Relaxed structures from a DFT study of gaseous SeO2; name: selenium dioxide

They can include metastable forms and fragments. An ion may have rearranged or come apart. Learned potentials proposed many of the starting structures.

The neutral form of SeO2 (2 O and 1 Se atoms, singlet), relaxed in ωB97X-D3(BJ):
3
pbc="F F F"
Se -0.536 0.192 0.119
O 0.231 0.532 -1.236
O 0.305 -0.723 1.117

The cation of SeO2 (2 O and 1 Se atoms, charge +1, doublet), relaxed in ωB97X-D3(BJ):
3
pbc="F F F"
Se -0.607 0.203 0.185
O 0.297 0.516 -1.239
O 0.31 -0.719 1.054

The anion of SeO2 (2 O and 1 Se atoms, charge -1, doublet), relaxed in ωB97X-D3(BJ):
3
pbc="F F F"
Se -0.601 0.135 0.096
O 0.251 0.577 -1.261
O 0.35 -0.711 1.165
